Relaxed crystal structures

Cu2Sc2O5 (Pna21), relaxed in r2SCAN:
{"group": "Pna2_1", "cell": {"a": 10.439, "b": 3.217, "c": 12.016}, "sites": [["Sc", "4a", 0.2105, 0.2169, 0], ["Sc", "4a", 0.0397, 0.2172, 0.3301], ["Cu", "4a", 0.9905, 0.6559, 0.1099], ["Cu", "4a", 0.2602, 0.6486, 0.2197], ["O", "4a", 0.1703, 0.7145, 0.3623], ["O", "4a", 0.3188, 0.7105, 0.0648], ["O", "4a", 0.1247, 0.2899, 0.1649], ["O", "4a", 0.4318, 0.784, 0.2645], ["O", "4a", 0.4201, 0.2264, 0.4674]]}

Cu2Sc2O5 (Pna21), relaxed in PBEsol:
{"group": "Pna2_1", "cell": {"a": 10.411, "b": 3.206, "c": 11.958}, "sites": [["Sc", "4a", 0.2103, 0.2166, 0], ["Sc", "4a", 0.04, 0.2169, 0.3299], ["Cu", "4a", 0.9906, 0.6556, 0.1092], ["Cu", "4a", 0.2603, 0.6481, 0.2202], ["O", "4a", 0.1697, 0.7151, 0.3628], ["O", "4a", 0.3186, 0.7111, 0.0645], ["O", "4a", 0.1247, 0.292, 0.1648], ["O", "4a", 0.4321, 0.7836, 0.2644], ["O", "4a", 0.4194, 0.2255, 0.4665]]}

Sr2ScRhO6 (P21/c), relaxed in r2SCAN:
{"group": "P2_1/n", "cell": {"a": 5.645, "b": 5.616, "c": 7.946, "beta": 90.12}, "sites": [["Sr", "4e", 0.5025, 0.5139, 0.2495], ["Sc", "2c", 0, 0.5, 0], ["Rh", "2b", 0.5, 0, 0], ["O", "4e", 0.2382, 0.2232, -0.0251], ["O", "4e", 0.2778, 0.737, -0.0251], ["O", "4e", 0.4516, -0.0039, 0.2424]]}

Ca2ScRhO6 (P21/c), relaxed in r2SCAN:
{"group": "P2_1/n", "cell": {"a": 5.427, "b": 5.593, "c": 7.758, "beta": 90.36}, "sites": [["Ca", "4e", 0.5134, 0.5546, 0.2502], ["Sc", "2c", 0, 0.5, 0], ["Rh", "2b", 0.5, 0, 0], ["O", "4e", 0.21, 0.1965, -0.0471], ["O", "4e", 0.3075, 0.7118, -0.0498], ["O", "4e", 0.4076, -0.0282, 0.2419]]}

Pd2Sc2O7 (Fd-3m), relaxed in r2SCAN:
{"group": "Fd-3m", "origin": 2, "cell": {"a": 9.809}, "sites": [["Sc", "16d", 0.5, 0.5, 0.5], ["Pd", "16c", 0, 0, 0], ["O", "48f", 0.3468, 0.125, 0.125], ["O", "8b", 0.375, 0.375, 0.375]]}

PdPt3Sc4O14 (R-3m), relaxed in r2SCAN:
{"group": "R-3m", "cell": {"a": 6.952, "c": 17.115}, "sites": [["Sc", "3b", 0, 0, 0.5], ["Sc", "9e", 0.5, 0, 0], ["Pd", "3a", 0, 0, 0], ["Pt", "9d", 0.5, 0, 0.5], ["O", "18h", 0.1493, -0.1493, 0.1998], ["O", "18h", -0.1483, 0.1483, 0.0511], ["O", "6c", 0, 0, 0.3748]]}

Pt4Sc3InO14 (R-3m), relaxed in r2SCAN:
{"group": "R-3m", "cell": {"a": 6.992, "c": 17.177}, "sites": [["In", "3b", 0, 0, 0.5], ["Sc", "9e", 0.5, 0, 0], ["Pt", "3a", 0, 0, 0], ["Pt", "9d", 0.5, 0, 0.5], ["O", "18h", 0.1465, -0.1465, 0.2001], ["O", "18h", -0.1482, 0.1482, 0.0509], ["O", "6c", 0, 0, 0.3722]]}

Pt3Sc4GeO14 (R-3m), relaxed in r2SCAN:
{"group": "R-3m", "cell": {"a": 6.867, "c": 17.287}, "sites": [["Sc", "3b", 0, 0, 0.5], ["Sc", "9e", 0.5, 0, 0], ["Ge", "3a", 0, 0, 0], ["Pt", "9d", 0.5, 0, 0.5], ["O", "18h", 0.1499, -0.1499, 0.2024], ["O", "18h", -0.1391, 0.1391, 0.0526], ["O", "6c", 0, 0, 0.3733]]}

PdSc4Ge3O14 (R-3m), relaxed in r2SCAN:
{"group": "R-3m", "cell": {"a": 6.848, "c": 16.652}, "sites": [["Sc", "3b", 0, 0, 0.5], ["Sc", "9e", 0.5, 0, 0], ["Pd", "3a", 0, 0, 0], ["Ge", "9d", 0.5, 0, 0.5], ["O", "18h", 0.1372, -0.1372, 0.1899], ["O", "18h", -0.148, 0.148, 0.0542], ["O", "6c", 0, 0, 0.3768]]}

PdPt3Sc4O14 (R-3m), relaxed in PBEsol:
{"group": "R-3m", "cell": {"a": 6.926, "c": 17.044}, "sites": [["Sc", "3b", 0, 0, 0.5], ["Sc", "9e", 0.5, 0, 0], ["Pd", "3a", 0, 0, 0], ["Pt", "9d", 0.5, 0, 0.5], ["O", "18h", 0.1498, -0.1498, 0.2], ["O", "18h", -0.1488, 0.1488, 0.0509], ["O", "6c", 0, 0, 0.3749]]}

PdPt3Sc4O14 (Pmna), relaxed in r2SCAN:
{"group": "Pmna", "cell": {"a": 6.952, "b": 6.975, "c": 9.849}, "sites": [["Pd", "2a", 0, 0, 0], ["Pt", "2d", 0, 0.5, 0], ["Pt", "4g", 0.25, 0.251, 0.25], ["Sc", "2b", 0.5, 0, 0], ["Sc", "2c", 0.5, 0.5, 0], ["Sc", "4g", 0.25, 0.7533, 0.25], ["O", "4h", 0, 0.7511, 0.3748], ["O", "4h", 0, 0.251, 0.3491], ["O", "4h", 0, 0.2499, 0.9028], ["O", "8i", 0.2236, 0.4745, 0.1252], ["O", "8i", 0.2228, 0.0283, 0.1252]]}

PdPt3Sc4O14 (C2/m), relaxed in r2SCAN:
{"group": "I2/m", "cell": {"a": 9.735, "b": 7.037, "c": 7.002, "beta": 90.1}, "sites": [["Sc", "2a", 0, 0, 0], ["Sc", "2d", 0.5, 0, 0], ["Sc", "4f", 0.25, 0.25, 0.75], ["Pt", "4e", 0.25, 0.25, 0.25], ["Pt", "2b", 0, 0.5, 0], ["Pd", "2c", 0.5, 0.5, 0], ["O", "4i", 0.2652, 0, 0.1261], ["O", "4i", 0.391, 0, 0.7472], ["O", "4i", 0.107, 0, 0.7494], ["O", "8j", 0.3804, 0.23, 0.4667], ["O", "8j", 0.1209, 0.2236, 0.4673]]}
